Relaxed structures: Cd3Al3Sb3SO2

In Cd3Al3Sb3SO2, every Cd atom was replaced by Mg or Hg. Each began in the structure of Cd3Al3Sb3SO2, and the atoms and the lattice relaxed within its symmetry.

Cd3Al3Sb3SO2 (Cm), relaxed in r2SCAN+D3(BJ):
{"group": "Cm", "cell": {"a": 7.136, "b": 12.396, "c": 6.803, "beta": 110.0}, "sites": [["Al", "2a", 0.4867, 0, 0.4653], ["Al", "4b", 0.4723, 0.3341, 0.4218], ["Cd", "2a", 0.4763, 0.5, 0.0259], ["Cd", "4b", 0.0279, 0.3131, 0.0262], ["O", "4b", 0.3828, 0.3356, 0.145], ["S", "2a", 0.3737, 0, 0.1144], ["Sb", "2a", 0.3693, 0.5, 0.5972], ["Sb", "4b", 0.3608, 0.1721, 0.596]]}

Cd3Al3Sb3SO2 (Cm), relaxed in HSEsol:
{"group": "Cm", "cell": {"a": 7.107, "b": 12.35, "c": 6.768, "beta": 110.0}, "sites": [["Al", "2a", 0.4877, 0, 0.4681], ["Al", "4b", 0.4723, 0.3342, 0.4211], ["Cd", "2a", 0.4784, 0.5, 0.0258], ["Cd", "4b", 0.0261, 0.3139, 0.026], ["O", "4b", 0.3825, 0.3357, 0.1437], ["S", "2a", 0.3741, 0, 0.1155], ["Sb", "2a", 0.3699, 0.5, 0.5973], ["Sb", "4b", 0.3608, 0.1723, 0.5961]]}

Mg3Al3Sb3SO2 (Cm), relaxed in PBEsol:
{"group": "Cm", "cell": {"a": 6.952, "b": 12.063, "c": 6.688, "beta": 109.67}, "sites": [["Al", "2a", 0.4801, 0, 0.4469], ["Al", "4b", 0.471, 0.334, 0.4172], ["Mg", "2a", 0.4652, 0.5, 0.0465], ["Mg", "4b", 0.0451, 0.3042, 0.0486], ["O", "4b", 0.3792, 0.3355, 0.1281], ["S", "2a", 0.363, 0, 0.0888], ["Sb", "2a", 0.3699, 0.5, 0.6034], ["Sb", "4b", 0.3624, 0.1716, 0.6036]]}

Mg3Al3Sb3SO2 (Cm), relaxed in r2SCAN+D3(BJ):
{"group": "Cm", "cell": {"a": 6.961, "b": 12.074, "c": 6.652, "beta": 109.85}, "sites": [["Al", "2a", 0.481, 0, 0.4507], ["Al", "4b", 0.4717, 0.3342, 0.4186], ["Mg", "2a", 0.4657, 0.5, 0.0441], ["Mg", "4b", 0.0433, 0.3045, 0.0466], ["O", "4b", 0.3798, 0.3356, 0.1289], ["S", "2a", 0.3636, 0, 0.0917], ["Sb", "2a", 0.3693, 0.5, 0.6017], ["Sb", "4b", 0.3622, 0.1718, 0.6022]]}

Mg3Al3Sb3SO2 (Cm), relaxed in HSEsol:
{"group": "Cm", "cell": {"a": 6.956, "b": 12.059, "c": 6.627, "beta": 109.9}, "sites": [["Al", "2a", 0.481, 0, 0.4504], ["Al", "4b", 0.4719, 0.3341, 0.4193], ["Mg", "2a", 0.4652, 0.5, 0.0445], ["Mg", "4b", 0.0436, 0.3035, 0.0469], ["O", "4b", 0.3807, 0.3356, 0.1298], ["S", "2a", 0.3627, 0, 0.0908], ["Sb", "2a", 0.3686, 0.5, 0.6005], ["Sb", "4b", 0.362, 0.1716, 0.6014]]}

Mg3Al3Sb3SO2 (Cm), relaxed in HSE06:
{"group": "Cm", "cell": {"a": 7.016, "b": 12.127, "c": 6.677, "beta": 110.06}, "sites": [["Al", "2a", 0.0178, 0.5, 0.5476], ["Al", "4b", 0.0274, 0.1659, 0.5811], ["Mg", "2a", 0.0328, 0, 0.9566], ["Mg", "4b", 0.4609, 0.1961, 0.9541], ["O", "4b", 0.1179, 0.1645, 0.8696], ["S", "2a", 0.1371, 0.5, 0.9063], ["Sb", "2a", 0.1311, 0, 0.4005], ["Sb", "4b", 0.1376, 0.3282, 0.3993]]}

Hg3Al3Sb3SO2 (Cm), relaxed in PBEsol:
{"group": "Cm", "cell": {"a": 7.579, "b": 12.913, "c": 6.768, "beta": 105.45}, "sites": [["Al", "2a", 0.4991, 0, 0.5054], ["Al", "4b", 0.0186, 0.1611, 0.5591], ["Hg", "2a", 0.4302, 0.5, 0.9867], ["Hg", "4b", 0.0932, 0.2552, 0.0492], ["O", "4b", 0.058, 0.1455, 0.8206], ["S", "2a", 0.0948, 0.5, 0.8481], ["Sb", "2a", 0.1352, 0, 0.3824], ["Sb", "4b", 0.1538, 0.3295, 0.4193]]}

Hg3Al3Sb3SO2 (Cm), relaxed in r2SCAN+D3(BJ):
{"group": "Cm", "cell": {"a": 7.519, "b": 12.907, "c": 6.779, "beta": 105.24}, "sites": [["Al", "2a", 0.001, 0.5, 0.5078], ["Al", "4b", 0.0189, 0.1614, 0.5597], ["Hg", "2a", 0.4321, 0.5, 0.9912], ["Hg", "4b", 0.0918, 0.2577, 0.0464], ["O", "4b", 0.0587, 0.1472, 0.8191], ["S", "2a", 0.0917, 0.5, 0.8483], ["Sb", "2a", 0.1367, 0, 0.3854], ["Sb", "4b", 0.1531, 0.3295, 0.418]]}

Hg3Al3Sb3SO2 (Cm), relaxed in HSEsol:
{"group": "Cm", "cell": {"a": 7.545, "b": 12.825, "c": 6.751, "beta": 105.46}, "sites": [["Al", "2a", 0.0011, 0.5, 0.5085], ["Al", "4b", 0.0174, 0.1614, 0.5597], ["Hg", "2a", 0.4365, 0.5, 0.9881], ["Hg", "4b", 0.0914, 0.2576, 0.0468], ["O", "4b", 0.0544, 0.1482, 0.8196], ["S", "2a", 0.0999, 0.5, 0.8501], ["Sb", "2a", 0.1368, 0, 0.3853], ["Sb", "4b", 0.1529, 0.3293, 0.4175]]}

Hg3Al3Sb3SO2 (Cm), relaxed in HSE06:
{"group": "Cm", "cell": {"a": 7.623, "b": 13.005, "c": 6.84, "beta": 105.8}, "sites": [["Al", "2a", 0.0035, 0.5, 0.5055], ["Al", "4b", 0.0168, 0.1626, 0.5602], ["Hg", "2a", 0.435, 0.5, 0.9969], ["Hg", "4b", 0.0905, 0.2577, 0.0464], ["O", "4b", 0.0552, 0.1511, 0.8176], ["S", "2a", 0.1011, 0.5, 0.844], ["Sb", "2a", 0.1379, 0, 0.3924], ["Sb", "4b", 0.152, 0.3288, 0.416]]}

Mg3Al3Sb3SO2 (Cm), held on the lattice of Cd3Al3Sb3SO2, relaxed in r2SCAN:
{"group": "Cm", "cell": {"a": 7.179, "b": 12.462, "c": 6.84, "beta": 110.08}, "sites": [["Al", "2a", 0.0233, 0.5, 0.4656], ["Al", "4b", 0.0265, 0.1645, 0.4248], ["Mg", "2a", 0.4809, 0.5, 0.0551], ["Mg", "4b", 0.319, 0.215, 0.983], ["O", "4b", 0.4483, 0.3419, 0.1476], ["S", "2a", 0.3462, 0, 0.1147], ["Sb", "2a", 0.41, 0.5, 0.594], ["Sb", "4b", 0.4228, 0.1747, 0.6203]]}

Mg3Al3Sb3SO2 (Cm), held on the lattice of Cd3Al3Sb3SO2, relaxed in PBEsol:
{"group": "Cm", "cell": {"a": 7.096, "b": 12.331, "c": 6.85, "beta": 109.8}, "sites": [["Al", "2a", 0.0272, 0.5, 0.4645], ["Al", "4b", 0.0334, 0.1672, 0.4223], ["Mg", "2a", 0.4792, 0.5, 0.0567], ["Mg", "4b", 0.2931, 0.2143, 0.9828], ["O", "4b", 0.4546, 0.3381, 0.1439], ["S", "2a", 0.3462, 0, 0.114], ["Sb", "2a", 0.4178, 0.5, 0.5907], ["Sb", "4b", 0.4304, 0.1746, 0.6283]]}

Mg3Al3Sb3SO2 (Cm), held on the lattice of Cd3Al3Sb3SO2, relaxed in r2SCAN+D3(BJ):
{"group": "Cm", "cell": {"a": 7.136, "b": 12.396, "c": 6.803, "beta": 110.0}, "sites": [["Al", "2a", 0.0251, 0.5, 0.465], ["Al", "4b", 0.0301, 0.1657, 0.4248], ["Mg", "2a", 0.4796, 0.5, 0.0548], ["Mg", "4b", 0.3067, 0.2153, 0.9816], ["O", "4b", 0.451, 0.3403, 0.1462], ["S", "2a", 0.3458, 0, 0.1137], ["Sb", "2a", 0.4128, 0.5, 0.5922], ["Sb", "4b", 0.4274, 0.1744, 0.625]]}

Mg3Al3Sb3SO2 (Cm), held on the lattice of Cd3Al3Sb3SO2, relaxed in HSEsol:
{"group": "Cm", "cell": {"a": 7.108, "b": 12.35, "c": 6.768, "beta": 110.0}, "sites": [["Al", "2a", 0.026, 0.5, 0.4654], ["Al", "4b", 0.0308, 0.1656, 0.4245], ["Mg", "2a", 0.479, 0.5, 0.0556], ["Mg", "4b", 0.3057, 0.2155, 0.9819], ["O", "4b", 0.4507, 0.3406, 0.146], ["S", "2a", 0.3451, 0, 0.1139], ["Sb", "2a", 0.4142, 0.5, 0.5931], ["Sb", "4b", 0.4274, 0.1746, 0.6241]]}

Mg3Al3Sb3SO2 (Cm), held on the lattice of Cd3Al3Sb3SO2, relaxed in HSE06:
{"group": "Cm", "cell": {"a": 7.19, "b": 12.475, "c": 6.842, "beta": 110.12}, "sites": [["Al", "2a", 0.0217, 0.5, 0.4668], ["Al", "4b", 0.0223, 0.1634, 0.4244], ["Mg", "2a", 0.4827, 0.5, 0.0551], ["Mg", "4b", 0.3325, 0.2141, 0.9859], ["O", "4b", 0.4452, 0.3434, 0.1482], ["S", "2a", 0.3483, 0, 0.1152], ["Sb", "2a", 0.4077, 0.5, 0.5971], ["Sb", "4b", 0.4167, 0.1749, 0.6148]]}
